Relaxed structures: Fm-3m TiN(100) on Pm-3m Na3OCl(100)

2 cells of TiN(100) on 1 of Na3OCl(100), with [010] along [010]; the film is strained by +4.7% and +4.7% in the plane and −1.8% along its normal. The learned potential PET-MAD placed the film on the substrate, for up to three pairs of terminations. DFT then relaxed up to 6 Å on each side of the interface, with the rest of the substrate held and the rest of the film rigid, and the same atoms of each slab alone.

The interface (5 Cl, 12 N, 15 Na, 5 O and 12 Ti atoms), relaxed in r2SCAN+rVV10:
49
Lattice="4.4327 0 0 0 4.4327 0 0 0 46.08" pbc="T T F"
Na 2.217 2.217 6.803
Cl 4.425 0.002 6.909
Na 2.204 0.002 9
O 2.216 2.218 8.98
Na 4.432 2.222 8.995
Cl 4.429 0.008 11.205
Na 2.211 2.21 11.2
Na 2.216 0 13.413
Na 0 2.216 13.413
O 2.216 2.216 13.413
Cl 0 0 15.629
Na 2.216 2.216 15.629
Na 2.216 0 17.846
Na 0 2.216 17.846
O 2.216 2.216 17.846
Cl 0 0 20.062
Na 2.216 2.216 20.062
Na 2.216 0 22.279
Na 0 2.216 22.279
O 2.216 2.216 22.279
Cl 0 0.003 24.531
Na 2.215 2.215 24.498
Na 2.219 0.001 26.611
Na 0.001 2.216 26.611
O 2.217 2.217 26.779
Ti 2.217 2.219 28.812
N 2.217 0 28.924
N 0.001 2.218 28.925
Ti 0.001 0 29.094
N 2.217 2.217 30.934
N 0.001 0.001 30.99
Ti 2.217 0.001 31.017
Ti 0.001 2.217 31.017
Ti 0.001 0.001 33.063
N 2.217 0.001 33.081
N 0.001 2.217 33.081
Ti 2.218 2.217 33.06
N 0.004 0.001 35.117
Ti 2.216 0.001 35.135
N 2.22 2.217 35.117
Ti 4.432 2.217 35.135
N 0.003 2.216 37.211
Ti 2.218 2.216 37.192
Ti 0.002 4.432 37.192
N 2.219 4.432 37.211
Ti 0.004 2.214 39.15
Ti 2.22 4.431 39.15
N 0.005 0.001 39.292
N 2.221 2.217 39.292

The slab of Pm-3m Na3OCl(100) alone (5 Cl, 15 Na and 5 O atoms), relaxed in r2SCAN+rVV10:
25
Lattice="4.4327 0 0 0 4.4327 0 0 0 33.6" pbc="T T F"
Na 2.217 2.217 6.821
Cl 4.425 0.002 6.927
Na 2.204 0.002 9.018
O 2.216 2.218 8.998
Na 4.432 2.222 9.013
Cl 4.429 0.008 11.223
Na 2.211 2.21 11.218
Na 2.216 0 13.431
Na 0 2.216 13.431
O 2.216 2.216 13.431
Cl 0 0 15.648
Na 2.216 2.216 15.648
Na 2.216 0 17.864
Na 0 2.216 17.864
O 2.216 2.216 17.864
Cl 0 0 20.08
Na 2.216 2.216 20.08
Na 2.216 0 22.297
Na 0 2.216 22.297
O 2.216 2.216 22.297
Na 2.228 2.211 24.518
Cl 4.417 0.011 24.57
O 2.211 2.219 26.736
Na 2.209 0.003 26.759
Na 0.001 2.212 26.779

The strained slab of Fm-3m TiN(100) alone (12 N and 12 Ti atoms), relaxed in r2SCAN+rVV10:
24
Lattice="4.4327 0 0 0 4.4327 0 0 0 24" pbc="T T F"
N 2.22 0.003 6.814
N 0.003 2.219 6.814
Ti 0.004 0.002 6.946
Ti 2.22 2.219 6.946
N 0.003 0.003 8.876
Ti 2.22 0.003 8.931
Ti 0.003 2.219 8.931
N 2.22 2.219 8.876
Ti 0.004 0.003 10.966
N 2.22 0.003 10.991
N 0.003 2.219 10.991
Ti 2.22 2.219 10.966
N 0.006 0.003 13.027
Ti 2.218 0.003 13.045
Ti 0.002 2.22 13.045
N 2.222 2.219 13.027
Ti 0.004 0.002 15.102
N 2.221 0.001 15.121
N 0.005 2.218 15.121
Ti 2.22 2.218 15.102
Ti 2.222 0 17.059
Ti 0.006 2.217 17.059
N 0.007 0.003 17.202
N 2.223 2.219 17.202

The interface (5 Cl, 12 N, 15 Na, 5 O and 12 Ti atoms), relaxed in r2SCAN+rVV10:
49
Lattice="4.4327 0 0 0 4.4327 0 0 0 46.08" pbc="T T F"
Na 2.219 0 6.543
Na 0.001 2.216 6.545
O 2.213 2.216 6.581
Cl 4.425 0.006 8.743
Na 2.211 2.211 8.793
Na 2.216 0 11.011
Na 0 2.216 11.011
O 2.216 2.216 11.011
Cl 0 0 13.228
Na 2.216 2.216 13.228
Na 2.216 0 15.444
Na 0 2.216 15.444
O 2.216 2.216 15.444
Cl 0 0 17.661
Na 2.216 2.216 17.661
Na 2.216 0 19.877
Na 0 2.216 19.877
O 2.216 2.216 19.877
Na 2.218 2.201 22.096
Cl 0.003 4.424 22.074
O 2.224 2.206 24.317
Na 0.008 2.253 24.346
Na 2.234 4.41 24.254
Cl 0.005 0.204 26.374
Na 2.22 1.81 26.507
N 2.216 0.785 29.127
Ti 0 0.749 29.225
N 0 2.994 29.176
Ti 2.216 3.034 29.315
N 0 0.776 31.197
N 2.216 3.001 31.222
Ti 2.216 0.795 31.257
Ti 0 2.981 31.262
Ti 0 0.775 33.294
N 2.216 0.776 33.322
N 0 2.994 33.326
Ti 2.217 2.993 33.305
N 0.002 0.776 35.359
Ti 2.214 0.776 35.377
N 2.218 2.992 35.359
Ti 4.431 2.993 35.377
Ti 0.001 0.775 37.434
Ti 2.217 2.991 37.434
N 2.218 0.774 37.453
N 0.001 2.991 37.453
Ti 2.219 0.773 39.391
Ti 0.002 2.99 39.391
N 0.003 0.776 39.534
N 2.219 2.993 39.534

The slab of Pm-3m Na3OCl(100) alone (5 Cl, 15 Na and 5 O atoms), relaxed in r2SCAN+rVV10:
25
Lattice="4.4327 0 0 0 4.4327 0 0 0 33.6" pbc="T T F"
Na 2.219 0 6.827
Na 0.001 2.216 6.83
O 2.213 2.216 6.865
Cl 4.425 0.006 9.028
Na 2.211 2.211 9.077
Na 2.216 0 11.296
Na 0 2.216 11.296
O 2.216 2.216 11.296
Cl 0 0 13.512
Na 2.216 2.216 13.512
Na 2.216 0 15.728
Na 0 2.216 15.728
O 2.216 2.216 15.728
Cl 0 0 17.945
Na 2.216 2.216 17.945
Na 2.216 0 20.161
Na 0 2.216 20.161
O 2.216 2.216 20.161
Cl 4.426 0.006 22.368
Na 2.217 2.214 22.375
Na 2.215 0.001 24.577
Na 0.002 2.215 24.577
O 2.217 2.217 24.595
Cl 4.431 0.003 26.674
Na 2.218 2.214 26.773
